Relaxed structures: Pm-3m FeCo(110) on I4/mmm Hf3Te2(001)

6 cells of FeCo(110) on 5 of Hf3Te2(001), with [001] along [2-10]; the film is strained by +2.9% and −3.0% in the plane and +0.1% along its normal. The learned potential PET-MAD placed the film on the substrate, for up to three pairs of terminations. DFT then relaxed up to 6 Å on each side of the interface, with the rest of the substrate held and the rest of the film rigid, and the same atoms of each slab alone.

The interface (36 Co, 36 Fe, 30 Hf and 20 Te atoms), relaxed in r2SCAN+rVV10:
122
Lattice="3.6801 7.3601 0 -7.3601 3.6801 0 0 0 40.96" pbc="T T F"
Te -1.835 1.838 6.785
Te -5.515 5.519 6.785
Te -1.835 5.519 6.785
Te 1.845 5.519 6.785
Te -1.835 9.198 6.785
Hf -7.358 3.678 8.107
Hf -3.678 3.678 8.107
Hf 0.002 3.678 8.107
Hf -3.678 7.358 8.107
Hf 0.002 7.358 8.107
Hf -1.838 1.838 9.79
Hf -5.518 5.518 9.79
Hf -1.838 5.518 9.79
Hf 1.842 5.518 9.79
Hf -1.838 9.198 9.79
Hf 0 0 11.491
Hf -3.68 3.68 11.491
Hf 0 3.68 11.491
Hf -3.68 7.36 11.491
Hf 0 7.36 11.491
Te -1.84 1.84 12.805
Te -5.52 5.52 12.805
Te -1.84 5.52 12.805
Te 1.84 5.52 12.805
Te -1.84 9.2 12.805
Te 0 0 15.888
Te -3.68 3.68 15.888
Te 0 3.68 15.888
Te -3.68 7.36 15.888
Te 0 7.36 15.888
Hf -1.84 1.84 17.203
Hf -5.52 5.52 17.203
Hf -1.84 5.52 17.203
Hf 1.84 5.52 17.203
Hf -1.84 9.2 17.203
Hf -3.643 3.676 18.909
Hf -0.026 3.666 18.905
Hf -3.679 7.361 18.87
Hf 0.024 7.375 18.905
Hf 3.643 7.364 18.909
Hf -5.545 5.491 20.558
Hf -1.799 5.513 20.597
Hf 1.797 5.527 20.595
Hf -1.816 9.231 20.559
Hf -1.841 1.84 20.722
Te -3.681 7.361 21.777
Te 0.042 3.657 21.918
Te -3.685 3.776 21.949
Te -0.045 7.383 21.918
Te -3.677 10.946 21.947
Fe -0.007 5.52 24.144
Fe -1.273 3.048 24.178
Fe -4.906 4.926 24.211
Fe 1.258 7.992 24.18
Fe -2.47 9.794 24.21
Co -0.01 0.924 24.319
Co -3.686 2.757 24.32
Co 1.229 3.352 24.275
Co -2.465 5.215 24.296
Co 2.449 5.826 24.297
Fe -3.688 7.361 24.286
Co -1.244 7.689 24.273
Co -1.849 1.841 26.216
Fe 0.608 2.155 26.223
Co -5.529 3.681 26.225
Fe -3.072 3.987 26.225
Co -0.617 4.297 26.197
Fe 1.831 4.606 26.208
Co -4.311 6.128 26.241
Fe -1.848 6.435 26.208
Co 0.6 6.744 26.198
Fe 3.054 7.054 26.225
Co -3.066 8.593 26.241
Fe -0.625 8.886 26.223
Co -0.01 0.923 28.233
Co -3.69 2.759 28.233
Fe -1.236 3.071 28.224
Co 1.216 3.378 28.234
Fe -4.917 4.905 28.237
Co -2.462 5.216 28.231
Fe -0.01 5.521 28.221
Co 2.442 5.827 28.232
Fe -3.69 7.361 28.235
Co -1.236 7.665 28.233
Fe 1.217 7.972 28.224
Fe -2.463 9.818 28.238
Co -1.85 1.841 30.234
Fe 0.603 2.148 30.234
Co -5.53 3.682 30.234
Fe -3.077 3.988 30.234
Co -0.624 4.295 30.234
Fe 1.83 4.601 30.234
Co -4.304 6.135 30.234
Fe -1.85 6.442 30.234
Co 0.603 6.748 30.234
Fe 3.056 7.055 30.234
Co -3.077 8.588 30.234
Fe -0.624 8.895 30.234
Co -0.01 0.921 32.235
Co -3.69 2.761 32.235
Fe -1.237 3.068 32.235
Co 1.216 3.375 32.235
Fe -4.917 4.908 32.235
Co -2.464 5.215 32.235
Fe -0.01 5.521 32.235
Co 2.443 5.828 32.235
Fe -3.69 7.362 32.235
Co -1.237 7.668 32.235
Fe 1.216 7.975 32.235
Fe -2.464 9.815 32.235
Co -1.85 1.841 34.236
Fe 0.603 2.148 34.236
Co -5.53 3.682 34.236
Fe -3.077 3.988 34.236
Co -0.624 4.295 34.236
Fe 1.83 4.601 34.236
Co -4.304 6.135 34.236
Fe -1.85 6.442 34.236
Co 0.603 6.748 34.236
Fe 3.056 7.055 34.236
Co -3.077 8.588 34.236
Fe -0.624 8.895 34.236

The strained slab of Pm-3m FeCo(110) alone (36 Co and 36 Fe atoms), relaxed in r2SCAN+rVV10:
72
Lattice="3.6801 7.3601 0 -7.3601 3.6801 0 0 0 23.04" pbc="T T F"
Fe -1.231 3.066 6.502
Fe -4.911 4.906 6.502
Fe -0.005 5.52 6.502
Fe -3.685 7.36 6.502
Fe 1.222 7.973 6.502
Fe -2.458 9.813 6.502
Co -0.004 0.919 6.6
Co -3.684 2.76 6.6
Co 1.222 3.373 6.6
Co -2.458 5.213 6.6
Co 2.449 5.826 6.6
Co -1.231 7.666 6.6
Co -1.843 1.839 8.517
Fe 0.61 2.145 8.496
Co -5.523 3.679 8.517
Fe -3.07 3.985 8.496
Co -0.616 4.292 8.517
Fe 1.837 4.599 8.496
Co -4.296 6.132 8.517
Fe -1.843 6.439 8.496
Co 0.611 6.745 8.517
Fe 3.064 7.052 8.496
Co -3.069 8.585 8.517
Fe -0.616 8.892 8.496
Co -0.007 0.921 10.526
Co -3.687 2.761 10.526
Fe -1.233 3.067 10.518
Co 1.22 3.374 10.526
Fe -4.914 4.907 10.518
Co -2.46 5.214 10.526
Fe -0.007 5.521 10.518
Co 2.447 5.827 10.526
Fe -3.687 7.361 10.518
Co -1.234 7.667 10.526
Fe 1.22 7.974 10.518
Fe -2.46 9.814 10.518
Co -1.846 1.84 12.521
Fe 0.608 2.147 12.521
Co -5.526 3.68 12.521
Fe -3.072 3.987 12.521
Co -0.619 4.294 12.521
Fe 1.834 4.6 12.521
Co -4.299 6.134 12.521
Fe -1.846 6.44 12.521
Co 0.608 6.747 12.521
Fe 3.061 7.054 12.521
Co -3.072 8.587 12.521
Fe -0.619 8.894 12.521
Co -0.006 0.92 14.522
Co -3.686 2.76 14.522
Fe -1.232 3.067 14.522
Co 1.221 3.373 14.522
Fe -4.913 4.907 14.522
Co -2.459 5.214 14.522
Fe -0.006 5.52 14.522
Co 2.448 5.827 14.522
Fe -3.686 7.36 14.522
Co -1.232 7.667 14.522
Fe 1.221 7.974 14.522
Fe -2.459 9.814 14.522
Co -1.846 1.84 16.523
Fe 0.608 2.147 16.523
Co -5.526 3.68 16.523
Fe -3.072 3.987 16.523
Co -0.619 4.294 16.523
Fe 1.834 4.6 16.523
Co -4.299 6.134 16.523
Fe -1.846 6.44 16.523
Co 0.608 6.747 16.523
Fe 3.061 7.054 16.523
Co -3.072 8.587 16.523
Fe -0.619 8.894 16.523
